Relaxed structures from a DFT study of these cases:
- an O vacancy near the interface of amorphous SiO2 on amorphous InGaZnO4
- an O vacancy with 2 N in place of 2 O beside it near the interface of amorphous SiO2 on amorphous InGaZnO4

They can include metastable forms and reference structures, such as a clean host or a free molecule. Learned potentials proposed many of the starting structures, and made any amorphous part.

A periodic cell (Ga20In20N2O147Si35Zn20, charge +3, net moment 1 μB), relaxed in r2SCAN:
244
Lattice="11 0 0 0 11 0 0 0 26.3236" pbc="T T T"
O 6.906 4.545 0.084
Si 9.438 10.104 0.077
O 7.777 10.104 0.221
O 4.744 10.282 0.185
Zn 8.847 2.082 0.34
O 10.028 0.572 0.49
O 6.792 1.899 0.471
Zn 0.568 5.757 0.454
O 1.684 7.416 0.574
O 2.009 2.434 0.657
O 4.682 3.674 0.723
Ga 6.302 0.143 0.761
O 2.02 10.321 0.754
O 9.674 5.999 0.939
O 6.81 7.498 1.132
O 10.171 9.054 1.077
In 5.57 5.812 1.193
In 0.903 0.863 1.579
O 9.176 3.254 1.849
In 8.829 7.598 1.8
Zn 2.939 3.737 1.916
Ga 1.014 8.687 1.892
O 1.114 4.763 2.144
O 6.087 10.845 2.537
Ga 10.71 3.683 2.731
O 4.163 5.516 2.689
Zn 4.547 9.541 2.689
O 2.702 8.61 2.87
Zn 7.873 2.57 2.977
O 10.951 7.518 3.08
O 0.602 10.32 3.09
O 0.487 2.086 3.223
O 3.55 0.079 3.455
O 6.146 2.854 3.54
O 8.205 8.664 3.454
O 6.764 5.497 3.61
O 3.475 3.054 3.687
Zn 3.581 7.089 3.748
Zn 0.812 5.936 3.819
Zn 7.593 10.426 3.755
Ga 5.145 4.388 3.853
O 8.558 1.107 4.059
In 5.101 1.201 4.122
Ga 2.173 10.098 4.101
O 5.109 8.304 4.226
Zn 6.805 7.4 4.322
O 10.273 4.529 4.365
In 10.596 0.745 4.643
In 9.878 8.223 4.771
O 2.339 6.215 4.992
Ga 2.599 2.293 5.12
In 8.269 4.965 5.061
O 6.412 10.96 5.32
O 1.647 0.727 5.394
O 8.338 6.961 5.49
O 4.788 4.774 5.644
O 1.996 9.123 5.617
O 9.859 10.059 5.657
Zn 5.276 9.345 5.909
O 4.269 1.955 6.019
O 0.085 7.08 6.118
In 7.837 1.311 6.22
O 7.305 3.445 6.206
O 1.754 3.586 6.229
Zn 10.776 3.693 6.215
O 9.923 1.919 6.343
Ga 3.053 5.002 6.315
Ga 1.83 7.56 6.511
Ga 5.437 3.479 6.892
O 9.386 4.883 7.086
O 6.168 8.053 7.127
O 4.088 10.163 7.149
In 1.965 10.514 7.241
O 3.126 6.517 7.43
Ga 10.063 6.592 7.558
Zn 9.905 9.903 7.576
Ga 4.54 0.808 7.745
O 6.072 1.843 7.779
O 3.742 3.927 7.912
O 7.905 10.637 7.902
Zn 5.187 6.622 7.968
O 9.213 8.128 8.12
Ga 7.478 8.783 8.121
Ga 7.978 4.106 8.184
O 6.175 4.772 8.271
O 1.603 8.615 8.282
O 0.222 0.009 8.355
O 2.784 1.163 8.386
Zn 10.244 1.676 8.361
Ga 2.238 2.944 8.453
O 8.411 2.353 8.725
O 0.404 3.237 8.729
O 0.433 6.091 8.753
Ga 7.142 0.903 9.152
O 5.311 0.251 9.546
In 2.324 6.94 9.473
O 8.811 5.189 9.604
O 4.46 7.458 9.624
Ga 10.666 4.69 9.67
Zn 4.743 4.112 9.762
O 7.129 8.488 9.958
Zn 0.895 9.531 9.968
O 2.942 2.98 10.211
In 4.958 9.346 10.177
Ga 7.871 6.6 10.488
O 3.415 5.464 10.693
O 7.802 0.404 10.799
In 2.991 1.062 10.921
O 2.969 10.032 10.86
O 10.463 10.388 10.902
N 5.824 3.007 11.172
O 6.444 5.809 11.204
O 1.419 7.937 11.172
O 0.402 4.889 11.333
In 8.586 9.549 11.376
Ga 4.79 6.467 11.47
O 9.105 7.479 11.499
O 9.585 2.508 11.552
Zn 2.197 4.13 11.553
Ga 10.561 0.95 11.903
O 4.802 2.494 11.909
O 1.25 1.652 11.988
In 7.639 2.088 12.056
O 4.775 8.267 12.153
In 0.179 6.813 12.452
Zn 10.21 3.97 12.696
In 2.669 8.963 12.789
O 6.237 0.687 13.099
O 3.501 0.818 13.157
Si 4.921 1.539 13.348
O 4.478 5.628 13.281
O 7.469 9.318 13.262
O 9.748 10.975 13.371
O 2.289 4.172 13.514
Zn 8.605 7.319 13.526
N 9.809 5.629 13.62
O 2.139 6.904 13.566
O 10.32 8.386 13.634
Ga 5.833 8.565 13.682
O 1.273 10.184 13.746
In 1.811 1.983 14.022
Si 2.965 5.583 13.974
O 10.795 2.64 14.083
Si 10.737 9.852 14.117
Zn 7.776 0.068 14.235
O 8.186 2.079 14.215
O 6.764 7.118 14.426
O 4.248 9.106 14.549
O 4.939 2.534 14.576
In 5.432 4.423 14.785
Si 9.508 2.541 15.073
Si 9.83 5.442 15.306
O 3.489 5.501 15.555
O 9.243 3.989 15.729
O 10.35 9.976 15.699
Si 7.23 6.588 15.932
O 8.848 6.616 15.944
O 2.173 2.14 15.974
O 6.71 5.091 16.091
O 0.265 5.61 16.058
Si 4.156 9.749 16.068
O 5.501 10.661 16.142
O 9.864 1.503 16.257
O 2.845 10.627 16.327
O 7.942 10.828 16.423
Si 9.579 10.98 16.685
O 6.61 7.561 17.042
Si 2.508 1.048 17.084
O 4.494 3.771 17.082
Si 6.55 0.216 17.244
Si 3.586 5.113 17.163
O 4.248 8.623 17.208
O 6.337 1.814 17.399
Si 0.615 5.505 17.631
O 2.126 4.899 17.764
Si 5.258 7.595 17.941
O 3.81 1.438 17.995
Si 5 2.526 18.011
O 4.462 6.19 17.977
O 1.287 0.855 18.109
O 9.942 10.718 18.218
O 0.625 6.998 18.254
O 10.576 4.574 18.441
O 6.458 10.527 18.695
Si 10.975 0.705 19.019
O 10.145 2.075 19.211
O 5.773 8.098 19.39
O 5.358 3.085 19.476
O 2.64 8.095 19.605
Si 10.36 3.587 19.707
Si 1.173 7.404 19.713
Si 5.876 9.642 19.935
O 4.342 9.986 20.324
O 0.392 0.09 20.436
O 0.186 8.46 20.435
O 3.16 4.1 20.452
O 0.685 3.559 20.624
O 9.093 4.078 20.61
O 1.325 6.076 20.615
Si 4.727 3.878 20.731
O 5.354 5.367 20.895
Si 3.356 8.824 20.873
Si 1.782 4.615 21.104
Si 0.653 9.76 21.297
O 6.718 9.836 21.287
O 2.204 9.564 21.725
O 4.092 7.667 21.753
O 4.943 3.032 22.089
Si 5.062 6.42 22.094
Si 8.824 3.978 22.2
O 7.528 3.078 22.53
O 6.5 7.009 22.493
O 1.94 4.694 22.712
O 10.84 9.884 22.661
O 8.924 8.091 22.846
Si 6.766 10.411 22.825
O 6.072 0.867 22.934
O 10.189 3.425 22.875
O 8.6 5.439 22.917
Si 6.117 2.466 23.044
O 8.351 10.668 23.093
Si 7.922 6.889 23.208
O 4.403 5.553 23.327
Si 9.461 9.537 23.363
Si 2.974 5.012 23.902
O 6.142 9.423 23.927
Si 10.605 3.412 24.435
O 5.819 2.907 24.587
O 0.759 2.298 24.686
O 3.031 3.627 24.782
O 2.438 6.256 24.809
O 7.691 6.887 24.83
O 9.779 9.54 24.945
O 2.992 0.851 25.14
O 9.137 3.125 25.141
O 10.931 4.865 25.109
O 2.965 8.995 25.109
Si 2.248 2.314 25.359
In 8.741 5.202 25.64
In 6.244 8.359 25.629
Si 2.889 7.491 25.765
Si 3.174 10.41 25.917
Si 5.958 3.222 26.165
O 4.44 7.196 26.245

A periodic cell (Ga20In20N2O147Si35Zn20, charge +2), relaxed in r2SCAN:
244
Lattice="11 0 0 0 11 0 0 0 26.3236" pbc="T T T"
O 6.9 4.545 0.02
Si 9.436 10.107 0.09
O 4.8 10.301 0.121
O 7.775 10.104 0.231
Zn 8.871 2.111 0.401
O 10.03 0.578 0.496
O 6.813 1.91 0.497
Zn 0.561 5.78 0.512
O 1.68 7.455 0.575
O 2.05 2.472 0.671
O 4.683 3.69 0.679
Ga 6.318 0.16 0.789
O 2.084 10.366 0.755
O 9.662 6.037 0.939
In 5.521 5.803 1.107
O 6.782 7.485 1.142
O 10.152 9.057 1.098
In 0.926 0.882 1.551
In 8.795 7.604 1.837
O 9.173 3.32 1.883
Ga 1.02 8.691 1.935
Zn 2.939 3.759 1.971
O 1.107 4.799 2.197
O 6.112 10.82 2.556
O 4.221 5.508 2.698
Ga 10.703 3.716 2.791
Zn 4.599 9.515 2.767
O 2.729 8.613 2.894
Zn 7.865 2.615 3.001
O 10.952 7.528 3.092
O 0.646 10.343 3.06
O 0.488 2.103 3.176
O 6.088 2.863 3.383
O 3.605 0.07 3.489
O 8.197 8.632 3.524
O 3.475 3.082 3.728
Zn 3.598 7.068 3.747
O 6.828 5.482 3.775
Zn 7.614 10.419 3.786
Ga 5.206 4.413 3.901
Zn 0.756 5.951 3.923
O 8.583 1.115 4.008
Ga 2.204 10.119 4.116
In 5.136 1.231 4.151
O 5.146 8.252 4.248
O 10.281 4.517 4.458
Zn 6.856 7.37 4.492
In 10.634 0.787 4.609
In 9.927 8.277 4.791
O 2.347 6.242 5.007
Ga 2.642 2.336 5.17
In 8.261 4.899 5.23
O 1.663 0.788 5.372
O 6.432 10.999 5.357
O 8.45 6.936 5.605
O 1.691 9.145 5.556
O 9.83 10.133 5.634
O 4.801 4.795 5.685
Zn 5.282 9.341 5.901
O 4.341 2.011 6.05
O 7.173 3.268 6.119
O 0.05 7.015 6.097
In 7.971 1.292 6.176
O 10 1.959 6.314
O 1.803 3.616 6.295
Ga 3.087 5.07 6.346
Zn 10.781 3.756 6.39
Ga 1.764 7.591 6.505
O 3.9 10.305 6.755
Ga 5.455 3.52 6.99
O 6.201 8.124 7.113
O 9.239 4.881 7.229
In 1.871 10.559 7.197
O 3.122 6.607 7.428
Ga 9.831 6.701 7.459
Ga 4.581 0.761 7.614
Zn 9.883 9.936 7.581
O 8.072 10.841 7.847
O 3.727 4.014 7.97
Zn 5.197 6.757 8.022
O 9.071 8.253 8.112
O 5.776 2.049 8.237
O 1.538 8.655 8.215
Ga 7.286 9.085 8.242
O 6.181 4.891 8.301
O 0.209 0.063 8.386
O 2.813 1.19 8.379
Zn 10.225 1.714 8.388
Ga 2.204 3.014 8.382
Ga 7.9 4.177 8.532
O 0.347 3.358 8.603
O 8.425 2.407 8.684
O 0.306 6.224 8.676
O 5.745 10.573 8.783
Ga 7.139 1.019 9.14
In 2.243 6.997 9.418
Ga 10.659 4.82 9.625
O 4.418 7.653 9.633
Zn 4.56 4.038 9.824
O 8.778 5.295 9.783
Zn 0.792 9.464 9.933
O 7.144 8.477 10.04
O 2.687 3.037 10.231
In 4.847 9.627 10.339
In 2.66 1.022 10.632
O 3.37 5.556 10.593
Ga 7.834 6.745 10.562
O 2.691 9.959 10.7
O 7.676 0.35 10.772
O 6.933 3.158 10.799
O 10.463 10.329 10.97
O 4.65 0.691 11.239
O 1.297 7.83 11.163
O 0.374 4.906 11.299
Ga 4.65 6.726 11.322
N 5.607 3.319 11.4
O 6.389 6.097 11.51
In 8.552 9.597 11.502
O 9.969 2.284 11.562
Zn 2.229 4.3 11.603
O 9.056 7.535 11.663
In 8.035 1.944 12.088
O 4.63 8.474 12.141
Ga 10.805 0.716 12.166
O 1.516 1.291 12.319
Si 5.06 1.854 12.291
In 0.11 6.746 12.539
Zn 10.321 3.864 12.68
In 2.503 8.93 12.713
O 3.893 2.514 13.141
In 5.874 4.628 13.097
O 6.299 1.404 13.187
O 4.266 5.966 13.153
O 7.199 9.689 13.24
O 9.753 10.791 13.446
O 2.095 4.473 13.545
N 9.722 5.458 13.613
Zn 8.559 7.189 13.603
O 1.988 7.08 13.69
Ga 5.718 8.722 13.665
O 10.227 8.206 13.848
O 1.211 9.997 13.873
In 2.057 2.35 14.095
O 10.975 2.636 14.139
Si 2.901 5.797 14.065
O 8.454 1.961 14.247
Si 10.685 9.679 14.269
Zn 7.519 0.239 14.363
O 6.714 7.314 14.356
O 4.177 9.287 14.529
O 6.491 4.799 14.99
Si 9.716 2.438 15.14
Si 9.714 5.305 15.312
O 3.37 5.681 15.607
Si 6.931 6.22 15.596
O 9.332 3.827 15.846
O 10.303 9.818 15.846
O 8.536 6.312 15.858
O 2.301 2.146 16.052
O 0.092 5.703 16.076
Si 4.183 9.791 16.085
O 5.539 10.716 16.156
O 10.104 1.386 16.294
O 2.884 10.618 16.507
O 7.975 10.931 16.485
Si 9.617 10.931 16.761
O 6.274 6.742 16.949
O 4.487 3.836 17.125
Si 3.476 5.095 17.124
O 4.397 8.565 17.088
Si 2.553 1.071 17.191
Si 6.567 0.28 17.282
O 6.339 1.869 17.42
O 1.987 4.749 17.65
Si 0.547 5.502 17.61
Si 5.148 7.394 17.9
Si 5.008 2.605 18.028
O 3.85 1.48 18.1
O 4.084 6.205 18.147
O 1.311 0.911 18.203
O 0.679 6.99 18.243
O 9.957 10.723 18.311
O 10.486 4.641 18.481
O 6.516 10.534 18.701
Si 10.98 0.743 19.082
O 5.854 8.04 19.223
O 10.135 2.11 19.252
O 5.424 3.129 19.497
O 2.666 8.16 19.572
Si 10.331 3.632 19.732
Si 1.226 7.422 19.686
Si 5.934 9.556 19.859
O 4.416 9.946 20.261
O 0.238 8.477 20.421
O 0.376 0.127 20.511
O 3.168 4.048 20.469
O 0.67 3.621 20.628
O 1.421 6.113 20.606
Si 4.743 3.88 20.741
O 9.079 4.103 20.669
Si 3.392 8.848 20.847
O 5.338 5.381 20.905
Si 1.808 4.634 21.096
O 6.758 9.716 21.236
Si 0.691 9.767 21.307
O 4.126 7.69 21.728
O 2.259 9.614 21.701
O 4.974 3.038 22.102
Si 5.073 6.435 22.1
Si 8.836 3.966 22.258
O 6.528 6.99 22.487
O 7.559 3.041 22.577
O 1.949 4.723 22.706
O 10.905 9.813 22.696
O 6.108 0.819 22.828
Si 6.808 10.358 22.75
O 10.215 3.43 22.915
O 8.966 8.05 22.866
Si 6.136 2.412 23.032
O 8.59 5.41 23.017
O 8.396 10.629 23.005
Si 7.926 6.886 23.244
O 4.407 5.591 23.343
Si 9.495 9.51 23.359
Si 2.969 5.056 23.901
O 6.202 9.399 23.889
Si 10.631 3.421 24.477
O 5.82 2.798 24.589
O 0.791 2.311 24.717
O 3.04 3.677 24.784
O 2.421 6.309 24.788
O 7.682 6.918 24.859
O 9.767 9.559 24.948
O 3.039 0.898 25.138
O 10.957 4.874 25.148
O 2.969 9.038 25.095
O 9.168 3.126 25.182
Si 2.287 2.354 25.375
In 8.753 5.216 25.642
In 6.251 8.409 25.645
Si 2.873 7.535 25.753
Si 3.215 10.448 25.904
Si 5.967 3.204 26.148
O 4.424 7.228 26.224

A periodic cell (Ga20In20N2O147Si35Zn20, charge +1, net moment 1 μB), relaxed in r2SCAN:
244
Lattice="11 0 0 0 11 0 0 0 26.3236" pbc="T T T"
Si 9.321 10.081 0.109
O 4.77 10.297 0.084
O 7.631 9.974 0.221
O 9.789 0.555 0.391
O 6.743 1.897 0.39
O 1.577 7.501 0.51
Zn 8.871 2.15 0.561
O 4.667 3.75 0.556
Zn 0.486 5.807 0.563
O 2.19 2.532 0.732
Ga 6.292 0.172 0.753
O 2.12 10.443 0.833
In 5.422 5.791 0.905
O 9.579 6.05 0.962
O 6.647 7.468 1.151
O 10.025 9.063 1.187
In 8.644 7.578 1.868
Ga 0.945 8.748 1.886
Zn 3.031 3.899 1.99
O 9.087 3.291 2.095
In 1.947 1.036 2.204
O 1.113 4.775 2.179
O 6.072 10.818 2.524
O 4.336 5.427 2.679
Zn 4.655 9.402 2.715
Ga 10.722 3.657 2.805
O 2.764 8.479 2.825
O 0.001 7.511 3.074
O 6.011 2.87 3.163
O 0.747 10.25 3.175
O 0.467 2.049 3.28
Zn 7.878 2.571 3.368
O 3.545 10.957 3.366
O 3.169 2.541 3.453
O 8.165 8.573 3.622
Zn 3.712 7.014 3.747
Ga 5.595 4.542 3.793
Zn 7.504 10.351 3.824
O 7.059 5.658 3.883
Zn 0.845 5.949 3.889
In 5.076 1.237 4.054
Ga 2.284 9.848 4.14
O 8.563 0.949 4.151
O 5.17 8.262 4.302
O 10.369 4.587 4.424
In 10.639 0.66 4.603
In 9.974 8.241 4.741
Zn 6.891 7.443 4.809
O 2.455 6.178 4.954
Ga 2.55 2.199 5.175
O 6.311 10.945 5.32
O 1.689 0.571 5.444
In 8.434 4.958 5.371
O 4.823 4.614 5.457
O 7.302 3.215 5.592
O 2.633 9.065 5.71
O 10.01 10.013 5.719
O 8.632 6.977 5.819
O 4.216 1.803 5.951
O 0.26 7.142 6.042
Zn 5.155 9.387 5.981
O 1.83 3.605 6.141
Zn 10.889 3.702 6.205
In 7.947 1.263 6.305
O 10.11 1.906 6.263
Ga 3.166 4.96 6.261
Ga 1.987 7.548 6.503
Ga 5.68 3.578 6.793
O 6.261 8.018 6.998
O 9.574 4.81 7.247
In 2.095 10.533 7.296
O 3.233 6.472 7.411
Ga 10.068 6.666 7.397
O 4.25 10.162 7.54
O 6.195 1.916 7.6
Zn 9.942 9.987 7.636
Ga 4.611 0.971 7.719
O 3.952 3.969 7.773
O 6.586 4.946 7.775
Zn 5.287 6.549 7.981
O 7.916 10.636 7.955
Ga 7.562 8.753 8.057
O 9.336 8.195 8.182
O 1.647 8.628 8.165
Zn 10.518 1.787 8.256
O 0.34 0.034 8.392
O 2.857 1.327 8.428
O 8.627 2.261 8.424
Ga 2.554 3.159 8.61
Ga 7.916 3.998 8.728
O 0.456 6.207 8.675
O 0.697 3.299 8.878
Ga 7.14 1.186 9.238
In 2.306 7.039 9.435
O 4.526 7.547 9.53
O 5.298 0.521 9.576
Ga 10.763 4.797 9.576
O 8.88 5.198 9.81
In 4.745 9.548 9.781
O 7.222 8.369 9.887
Zn 0.863 9.626 9.906
O 6.865 3.053 10.03
O 3.334 3.131 10.408
O 2.767 10.079 10.479
Ga 7.817 6.591 10.584
In 2.976 1.104 10.76
Zn 5.232 3.718 10.812
O 3.242 5.776 10.794
O 7.718 0.478 10.865
O 10.436 10.434 10.938
O 6.263 5.732 11.06
O 1.321 8.067 11.12
In 8.541 9.587 11.151
O 0.434 4.978 11.29
Ga 4.729 6.703 11.414
O 9.691 2.481 11.521
Zn 2.258 4.313 11.563
O 8.995 7.438 11.713
In 7.68 2.289 11.944
Ga 10.662 0.95 11.983
O 4.753 8.544 12.018
O 1.367 1.705 12.105
In 0.156 6.945 12.418
O 3.889 0.418 12.468
N 5.701 2.685 12.538
Zn 10.39 3.907 12.585
In 2.703 9.137 12.652
O 7.579 9.524 13.043
O 4.402 5.749 13.206
Si 4.915 1.319 13.318
O 9.9 0.097 13.504
O 2.225 4.353 13.538
O 2.086 7.073 13.521
N 10.045 5.502 13.606
Ga 5.736 9.213 13.555
Zn 8.484 7.879 13.662
O 10.361 8.442 13.756
O 1.346 10.231 13.773
O 5.948 0.205 13.893
Si 2.938 5.785 13.967
Zn 7.9 0.177 14.13
O 8.204 2.127 14.141
In 5.29 4.005 14.143
In 1.892 2.234 14.157
O 10.81 2.787 14.165
Si 10.832 9.92 14.207
O 6.527 7.609 14.305
O 4.049 2.202 14.422
O 4.065 9.228 14.507
Si 9.469 2.586 15.071
Si 9.676 5.451 15.289
O 6.416 5.077 15.355
O 3.339 5.686 15.548
Si 6.861 6.588 15.522
O 8.539 6.622 15.455
O 9.085 4.021 15.729
O 10.397 10.041 15.786
O 1.761 1.982 16.144
O 0.005 5.74 16.144
Si 3.997 9.636 16.088
O 9.755 1.557 16.281
O 5.39 10.4 16.39
O 7.893 10.811 16.41
O 2.737 10.544 16.487
Si 9.515 0.023 16.708
O 4.365 3.723 16.894
O 6.444 7.216 16.939
Si 3.494 5.088 17.049
O 4.043 8.343 17.051
Si 6.494 0.162 17.241
Si 2.351 0.961 17.207
O 6.192 1.76 17.248
O 2.01 4.838 17.643
Si 0.532 5.508 17.654
Si 5.125 7.446 17.849
Si 4.889 2.531 17.875
O 3.691 1.467 18
O 4.338 6.043 18.049
O 0.606 6.995 18.287
O 9.825 10.756 18.255
O 1.259 0.718 18.375
O 10.508 4.581 18.495
O 6.54 10.61 18.76
Si 10.853 0.665 19.141
O 5.717 8.123 19.206
O 10.077 2.077 19.279
O 5.327 3.159 19.301
O 2.628 8.134 19.591
Si 1.196 7.388 19.726
Si 10.318 3.589 19.762
Si 5.886 9.616 19.865
O 4.363 10 20.283
O 3.127 3.956 20.442
O 0.199 8.391 20.508
O 0.109 0.022 20.59
Si 4.72 3.859 20.623
O 1.416 6.033 20.562
O 0.653 3.538 20.652
O 9.1 4.113 20.712
O 5.236 5.386 20.817
Si 3.351 8.873 20.846
Si 1.791 4.564 21.09
O 6.729 9.708 21.23
Si 0.603 9.708 21.378
O 4.085 7.708 21.725
O 2.198 9.646 21.674
O 5.056 2.996 21.943
Si 5.012 6.418 22.046
Si 8.849 3.944 22.303
O 6.49 6.925 22.406
O 7.599 2.972 22.563
O 1.917 4.696 22.688
O 6.101 0.795 22.827
O 8.908 7.99 22.841
O 10.888 9.703 22.805
Si 6.786 10.328 22.75
Si 6.144 2.394 22.971
O 10.214 3.428 22.992
O 8.376 10.562 23.038
O 8.533 5.372 23.064
Si 7.847 6.854 23.235
O 4.363 5.565 23.289
Si 9.444 9.419 23.422
O 6.131 9.348 23.834
Si 2.922 5.066 23.884
O 5.77 2.85 24.488
Si 10.611 3.434 24.569
O 2.37 6.364 24.701
O 0.774 2.343 24.822
O 2.992 3.711 24.787
O 7.568 6.914 24.84
O 9.641 9.371 25.013
O 2.855 9.102 25.081
O 3.027 0.932 25.15
O 10.944 4.921 25.171
O 9.163 3.164 25.293
Si 2.279 2.382 25.439
In 8.73 5.254 25.619
In 6.199 8.459 25.646
Si 2.773 7.583 25.696
Si 3.173 10.482 25.914
Si 5.96 3.204 26.06
O 4.325 7.274 26.165
O 6.891 4.542 26.27

A periodic cell (Ga20In20N2O147Si35Zn20, charge +4, net moment 2 μB), relaxed in r2SCAN:
244
Lattice="11 0 0 0 11 0 0 0 26.3236" pbc="T T T"
O 6.902 4.555 0.034
Si 9.428 10.115 0.107
O 4.745 10.282 0.182
O 7.767 10.113 0.256
Zn 8.858 2.099 0.358
O 10.025 0.578 0.533
O 6.796 1.913 0.462
Zn 0.557 5.765 0.48
O 1.677 7.424 0.557
O 2.018 2.441 0.682
O 4.691 3.688 0.708
Ga 6.294 0.164 0.756
O 2.016 10.324 0.759
O 9.655 6.002 0.952
In 5.521 5.818 1.091
O 6.76 7.511 1.14
O 10.153 9.053 1.101
In 0.914 0.868 1.598
In 8.779 7.6 1.786
O 9.212 3.249 1.884
Zn 2.961 3.734 1.935
Ga 1.014 8.685 1.878
O 1.139 4.775 2.162
O 6.073 10.882 2.538
O 4.229 5.53 2.694
Zn 4.552 9.558 2.698
Ga 10.745 3.694 2.759
O 2.714 8.611 2.86
Zn 7.906 2.574 3.004
O 10.975 7.518 3.071
O 0.602 10.312 3.112
O 0.522 2.093 3.257
O 3.531 0.105 3.431
O 8.2 8.672 3.466
O 6.182 2.886 3.556
O 3.497 3.039 3.695
O 6.841 5.546 3.691
Zn 3.63 7.109 3.734
Zn 0.839 5.957 3.838
Zn 7.548 10.425 3.764
Ga 5.245 4.452 3.854
O 8.545 1.09 4.089
In 5.077 1.249 4.076
Ga 2.184 10.09 4.088
O 5.129 8.343 4.267
O 10.324 4.53 4.406
Zn 6.83 7.433 4.395
In 10.593 0.766 4.65
In 9.905 8.264 4.73
O 2.395 6.227 4.975
Ga 2.583 2.292 5.107
In 8.34 5.006 5.093
O 6.36 10.982 5.327
O 1.638 0.726 5.422
O 4.822 4.774 5.641
O 8.409 7.009 5.562
O 2.284 9.162 5.647
O 9.963 10.064 5.677
O 4.247 1.922 6.012
Zn 5.252 9.384 5.957
O 0.16 7.132 6.053
In 7.812 1.333 6.217
O 7.352 3.488 6.223
O 1.793 3.596 6.248
Zn 10.802 3.681 6.276
Ga 3.088 5.01 6.29
O 9.912 1.913 6.371
Ga 1.901 7.59 6.478
Ga 5.495 3.539 6.91
O 9.422 4.914 7.113
O 6.156 8.077 7.154
In 1.941 10.55 7.247
O 3.15 6.506 7.423
O 4.164 10.139 7.426
Ga 10.094 6.652 7.465
Zn 9.885 9.975 7.586
Ga 4.516 0.939 7.699
O 6.113 1.865 7.729
O 3.808 3.935 7.93
O 7.873 10.622 7.935
Zn 5.21 6.598 7.97
O 9.29 8.175 8.089
Ga 7.531 8.728 8.122
Ga 8.011 4.124 8.197
O 1.645 8.632 8.23
O 2.753 1.231 8.346
O 6.216 4.809 8.272
O 0.222 0.027 8.428
Zn 10.229 1.696 8.393
Ga 2.238 3.03 8.431
O 0.383 3.286 8.647
O 0.426 6.133 8.705
O 8.405 2.37 8.766
Ga 7.116 0.926 9.164
In 2.294 6.921 9.443
O 5.233 0.415 9.585
Ga 10.665 4.73 9.615
O 4.442 7.502 9.579
In 4.571 9.488 9.561
O 8.809 5.17 9.654
Zn 4.816 4.21 9.813
O 7.248 8.313 9.929
Zn 0.849 9.537 9.918
O 2.846 3.051 10.22
Ga 7.836 6.526 10.562
O 2.787 10.068 10.639
O 3.434 5.527 10.666
O 7.763 0.409 10.809
In 2.959 1.099 10.785
O 10.347 10.216 10.924
O 6.316 5.743 11.108
O 1.392 7.948 11.126
N 5.789 2.965 11.18
O 0.432 4.904 11.258
In 8.427 9.482 11.298
Ga 4.758 6.588 11.47
O 9.614 2.405 11.551
Zn 2.28 4.229 11.613
O 4.76 2.361 11.833
O 8.982 7.348 11.764
Ga 10.497 0.797 11.86
O 1.213 1.458 11.979
In 7.641 2.105 12.077
O 4.696 8.349 12.123
In 0.166 6.848 12.395
Zn 10.538 3.743 12.619
In 2.698 9.072 12.699
O 3.532 0.502 12.961
O 6.272 0.741 13.177
Si 4.84 1.395 13.262
O 4.396 5.726 13.294
O 7.423 9.379 13.264
O 9.764 10.921 13.44
O 2.134 4.425 13.515
N 10.192 5.377 13.618
O 2.099 7.13 13.598
Ga 5.729 8.654 13.635
Zn 8.524 7.711 13.716
O 10.38 8.323 13.75
O 1.27 10.208 13.853
In 1.74 1.411 14.034
Si 2.882 5.78 13.983
O 10.895 2.528 14.117
O 8.254 2.083 14.214
Si 10.728 9.816 14.209
Zn 7.799 0.105 14.278
O 6.632 7.246 14.432
O 4.537 2.39 14.458
O 4.199 9.182 14.553
In 5.103 4.259 14.728
Si 9.584 2.488 15.077
Si 9.909 5.362 15.312
O 8.77 6.531 15.542
O 6.745 4.867 15.6
O 3.41 5.609 15.583
Si 7.133 6.397 15.735
O 9.349 3.933 15.767
O 10.325 9.917 15.783
O 2.111 1.894 15.927
O 0.235 5.717 16.137
Si 4.19 9.691 16.113
O 5.478 10.684 16.162
O 9.902 1.457 16.276
O 7.932 10.846 16.433
O 2.855 10.462 16.544
Si 9.565 10.962 16.746
O 4.442 3.784 16.978
O 6.705 7.091 17.11
O 4.469 8.479 17.116
Si 6.534 0.243 17.249
Si 2.483 0.945 17.154
Si 3.53 5.14 17.168
O 6.301 1.843 17.367
Si 0.593 5.531 17.703
O 2.084 4.875 17.784
O 3.777 1.476 18
Si 4.962 2.561 17.968
Si 5.368 7.44 17.958
O 4.42 6.128 18.068
O 1.272 0.827 18.201
O 0.618 7.018 18.32
O 9.905 10.721 18.284
O 10.534 4.596 18.468
O 6.488 10.546 18.693
Si 10.938 0.712 19.089
O 10.115 2.092 19.233
O 5.896 8.069 19.349
O 5.331 3.181 19.4
O 2.652 8.087 19.627
Si 10.339 3.601 19.737
Si 1.181 7.42 19.774
Si 5.931 9.613 19.91
O 4.389 9.948 20.262
O 0.326 0.121 20.523
O 3.156 4.124 20.46
O 0.211 8.489 20.49
O 0.684 3.563 20.62
O 9.091 4.113 20.649
Si 4.728 3.914 20.708
O 1.315 6.085 20.666
O 5.359 5.398 20.893
Si 3.384 8.838 20.871
Si 1.776 4.613 21.124
O 6.752 9.813 21.271
Si 0.679 9.789 21.352
O 2.254 9.63 21.706
O 4.12 7.694 21.766
O 4.975 3.031 22.035
Si 5.071 6.431 22.109
Si 8.835 3.997 22.241
O 6.513 7.003 22.518
O 7.542 3.096 22.559
O 1.932 4.659 22.73
O 10.909 9.858 22.745
Si 6.808 10.418 22.797
O 6.103 0.868 22.886
O 10.206 3.439 22.895
O 8.946 8.099 22.86
Si 6.124 2.465 23.021
O 8.612 5.447 22.99
O 8.397 10.678 23.052
Si 7.933 6.912 23.24
O 4.396 5.55 23.322
Si 9.488 9.544 23.382
Si 2.966 5.018 23.906
O 6.189 9.447 23.918
Si 10.619 3.418 24.457
O 5.792 2.883 24.567
O 0.767 2.301 24.712
O 3.029 3.652 24.814
O 2.417 6.284 24.771
O 7.701 6.931 24.86
O 9.752 9.559 24.972
O 10.943 4.87 25.134
O 2.947 9.022 25.094
O 3.004 0.87 25.159
O 9.149 3.13 25.157
Si 2.256 2.329 25.382
In 8.752 5.217 25.623
In 6.242 8.4 25.629
Si 2.866 7.511 25.731
Si 3.17 10.422 25.919
Si 5.96 3.224 26.136
O 4.422 7.214 26.195
